Relaxed point defects in SrHfO3 (I4/mcm)

Each is one defect in a periodic cell, named by the atoms that it adds and removes. Nearby atoms may have rearranged, and its site needn't be the most stable one. Unless it was free, the lattice is the bulk crystal's, which may come from another functional.

Cs in place of one Sr atom (CsHf12O36Sr11, charge -1), relaxed in r2SCAN:
60
Lattice="2.8712 -8.6136 -4.1476 8.6136 -2.8712 4.1476 -2.8712 -8.6136 4.1476" pbc="T T T"
Sr 2.876 -11.483 -2.082
O 2.877 -8.794 -2.078
Sr 5.748 -8.656 -2.074
O 1.262 -13.101 -0.269
O 4.061 -12.673 -0.158
O 6.902 -13.204 -0.104
O 1.165 -7.465 -0.072
O 6.906 -7.459 -0.115
O 1.155 -1.724 -0.069
Hf 2.879 -14.369 -0.026
Hf 5.745 -11.492 -0.014
O 1.729 -10.34 0.038
Hf 2.874 -8.631 -0.002
Hf 2.875 -2.863 0.008
O 1.722 -16.081 0.079
O 7.444 -10.323 0.106
O 4.575 -9.806 0.057
O 4.143 -7.007 0.17
O 1.61 -4.487 0.249
Sr 5.754 -8.563 2.013
O 5.688 -17.264 2.062
Cs 0.015 -14.351 2.065
Sr 5.734 -14.351 2.067
O 3.02 -14.22 2.057
O 8.541 -14.198 2.055
O 5.684 -11.618 2.062
Sr 2.886 -11.492 2.06
Sr 8.628 -11.527 2.067
O 0.017 -11.401 2.068
Sr 0.005 -8.637 2.07
O 2.812 -8.63 2.079
O 8.486 -8.474 2.073
O -0.023 -5.985 2.061
Sr 2.858 -5.774 2.084
O 5.852 -5.811 2.079
Sr 8.601 -5.765 2.096
Sr 5.762 -2.831 2.12
O 2.945 -2.704 2.077
O 7.349 -18.5 3.978
Hf 5.741 -17.222 4.145
O 6.913 -15.518 4.096
Hf 2.897 -14.351 4.146
Hf 8.62 -14.345 4.131
O 7.481 -12.613 4.136
Hf 5.751 -11.499 4.14
O 4.013 -10.356 4.141
O 6.866 -9.769 4.061
O 1.135 -9.749 4.139
Hf -2.855 -8.627 4.145
Hf 2.857 -8.628 4.144
Hf 5.744 -5.749 4.146
O 6.919 -4.057 4.096
O 4.626 -13.226 4.234
O 1.718 -12.647 4.207
Hf 8.602 -8.63 4.155
O 4.577 -7.471 4.156
O 1.739 -6.894 4.154
O 7.414 -6.939 4.292
O 5.826 -11.45 6.208
Sr 5.758 -8.652 6.175

Cs in place of one Sr atom (CsHf12O36Sr11, charge +1), loosely relaxed in r2SCAN:
60
Lattice="2.8712 -8.6136 -4.1476 8.6136 -2.8712 4.1476 -2.8712 -8.6136 4.1476" pbc="T T T"
Sr 2.877 -11.456 -2.189
O 2.802 -8.733 -2.078
Sr 5.713 -8.713 -2.093
Cs 2.76 -5.789 -2.024
O 4.194 -12.805 -0.48
Hf 2.997 -14.442 -0.207
Hf 5.718 -11.512 -0.032
O 1.726 -10.435 0.017
O 4.504 -9.87 -0.002
Hf 2.842 -8.641 -0.013
O 1.118 -7.468 0.044
Hf 2.869 -2.877 0.002
O 1.712 -16.033 0.053
O 6.986 -13.164 0.118
O 7.361 -10.24 0.094
Hf 5.733 -5.707 0.094
O 1.194 -1.67 0.052
O 4.17 -7.059 0.166
O 1.583 -4.491 0.302
O 2.025 -13.218 1.117
O 5.693 -17.206 2.027
O 2.917 -14.13 1.958
O 5.493 -11.601 2.044
Sr 8.637 -11.393 1.97
Sr 5.733 -8.591 1.962
O 8.466 -8.509 2.033
O -0.41 -5.8 2.031
O 8.777 -14.628 2.126
Sr 5.737 -14.368 2.108
O -0.178 -11.307 2.053
Sr 2.929 -11.279 2.146
Sr -0.057 -8.658 2.071
O 2.841 -8.703 2.066
Sr 2.988 -5.719 2.099
O 5.754 -5.736 2.085
Sr 8.606 -5.72 2.144
O 3.099 -2.731 2.059
Sr 5.722 -2.816 2.16
O 7.287 -18.533 3.891
O 4.07 -15.946 3.857
O 7.478 -12.62 3.889
O 6.856 -9.801 3.982
Hf 5.719 -17.194 4.101
O 6.99 -15.558 4.093
O 1.695 -12.662 4.125
Hf 5.708 -11.498 4.109
O 1.155 -9.769 4.075
Hf -2.858 -8.606 4.135
Hf 2.856 -8.633 4.129
Hf 8.56 -8.617 4.112
O 4.563 -7.452 4.068
O 1.755 -6.903 4.101
O 7.45 -6.906 4.076
O 6.944 -4.089 4.132
Hf 8.53 -14.212 4.156
O 4.606 -13.23 4.218
Hf 5.769 -5.78 4.199
O 4.057 -10.316 4.283
Sr 5.615 -8.727 6.044
O 5.936 -11.564 6.182

Cs in place of one Sr atom (CsHf12O36Sr11, atomic moments summing to 0.9 μB), loosely relaxed in r2SCAN:
60
Lattice="2.8712 -8.6136 -4.1476 8.6136 -2.8712 4.1476 -2.8712 -8.6136 4.1476" pbc="T T T"
Sr 2.89 -11.492 -2.08
O 2.898 -8.779 -2.078
Sr 5.742 -8.642 -2.062
O 1.238 -13.131 -0.235
O 6.897 -13.21 -0.074
O 4.041 -12.646 -0.084
O 1.157 -7.469 -0.062
O 6.897 -7.462 -0.088
O 1.164 -1.722 -0.066
O 1.719 -16.083 0.028
Hf 2.892 -14.366 -0.005
Hf 5.748 -11.49 -0.009
O 1.734 -10.356 0.009
O 7.452 -10.327 0.024
Hf 2.863 -8.646 0.003
Hf 0.017 -0.029 -0.006
O 4.585 -9.792 0.051
O 4.12 -6.996 0.154
O 1.627 -4.508 0.177
Sr 8.613 -11.513 2.039
Sr 5.748 -8.581 2.035
O 5.746 -17.23 2.061
Cs 0.006 -14.351 2.056
O 3.019 -14.267 2.062
Sr 5.739 -14.342 2.064
O 8.534 -14.258 2.061
O 5.745 -11.551 2.067
Sr 2.873 -11.504 2.052
O 0.044 -11.362 2.068
Sr 0.014 -8.621 2.066
O 2.796 -8.649 2.078
O 8.462 -8.541 2.075
O 0.026 -5.91 2.07
Sr 2.873 -5.761 2.066
O 5.846 -5.79 2.073
Sr 8.608 -5.756 2.098
O 2.884 -2.767 2.072
O 7.35 -18.495 4.004
Hf 5.726 -17.208 4.142
O 6.899 -15.509 4.128
Hf 2.904 -14.346 4.139
Hf 8.614 -14.34 4.144
O 7.487 -12.618 4.133
Hf 0.016 -11.469 4.142
Hf 5.75 -11.498 4.142
O 4.012 -10.355 4.127
O 6.868 -9.764 4.143
Hf 2.866 -8.622 4.141
Hf 8.594 -8.636 4.15
O 4.589 -7.474 4.127
O 1.738 -6.888 4.144
Hf 5.742 -5.748 4.139
O 6.913 -4.053 4.121
O 4.625 -13.225 4.197
O 1.718 -12.653 4.21
O 1.138 -9.748 4.183
O 7.428 -6.928 4.254
O 5.772 -11.487 6.209
Sr 5.729 -8.641 6.194
Sr 2.896 -11.455 6.258
